Relaxed structures from a DFT study of one Xe atom on free-standing graphene with a six-atom hole (one ring) whose 6 rim atoms are replaced by N

They can include metastable forms, forms that only their symmetry keeps from distorting, and reference structures, such as a clean host or a free molecule. Many lattices were held, and may come from another functional. Learned potentials proposed many of the starting structures, and made any amorphous part.

A sheet (60 C, 6 N and 1 Xe atoms), relaxed in r2SCAN+rVV10:
67
Lattice="14.7365 0 0 -7.3683 12.7622 0 0 0 14" pbc="T T F"
C 3.617 0.742 5.783
C 6.131 0.706 5.793
C 8.604 0.706 5.792
C 11.118 0.742 5.781
N 2.458 1.419 5.776
C 4.887 1.411 5.79
C 7.367 1.41 5.794
C 9.848 1.411 5.789
N 12.276 1.419 5.775
N -0.001 2.839 5.776
C 2.452 2.76 5.783
C 4.898 2.827 5.792
C 7.368 2.836 5.795
C 9.838 2.827 5.791
C 12.283 2.76 5.782
C -1.166 3.504 5.783
C 1.164 3.504 5.783
C 3.666 3.526 5.79
C 6.138 3.543 5.795
C 8.597 3.543 5.794
C 11.069 3.526 5.79
C -1.222 4.938 5.79
C 1.22 4.938 5.791
C 3.677 4.956 5.793
C 6.14 4.961 5.795
C 8.595 4.961 5.795
C 11.058 4.956 5.793
C -2.455 5.663 5.793
C -0.001 5.655 5.792
C 2.453 5.663 5.793
C 4.905 5.674 5.794
C 7.368 5.673 5.794
C 9.83 5.674 5.794
C -2.463 7.086 5.794
C -0.001 7.087 5.795
C 2.461 7.085 5.794
C 4.914 7.097 5.792
C 7.367 7.105 5.791
C 9.821 7.097 5.792
C -3.691 7.804 5.792
C -1.228 7.798 5.795
C 1.226 7.798 5.795
C 3.689 7.804 5.792
C 6.146 7.822 5.788
C 8.589 7.822 5.789
C -3.702 9.234 5.789
C -1.231 9.217 5.795
C 1.229 9.217 5.794
C 3.701 9.234 5.789
C 6.202 9.256 5.78
C 8.533 9.256 5.78
C -2.471 9.933 5.792
C -0.001 9.924 5.795
C 2.469 9.933 5.791
N 7.367 9.921 5.774
C -4.916 9.999 5.781
C 4.914 9.999 5.78
N -4.91 11.341 5.775
C -2.481 11.349 5.79
C -0.001 11.35 5.794
C 2.48 11.349 5.789
N 4.908 11.341 5.774
C -3.751 12.018 5.782
C 3.749 12.018 5.78
C -1.237 12.054 5.793
C 1.235 12.054 5.792
Xe 7.367 12.758 8.226
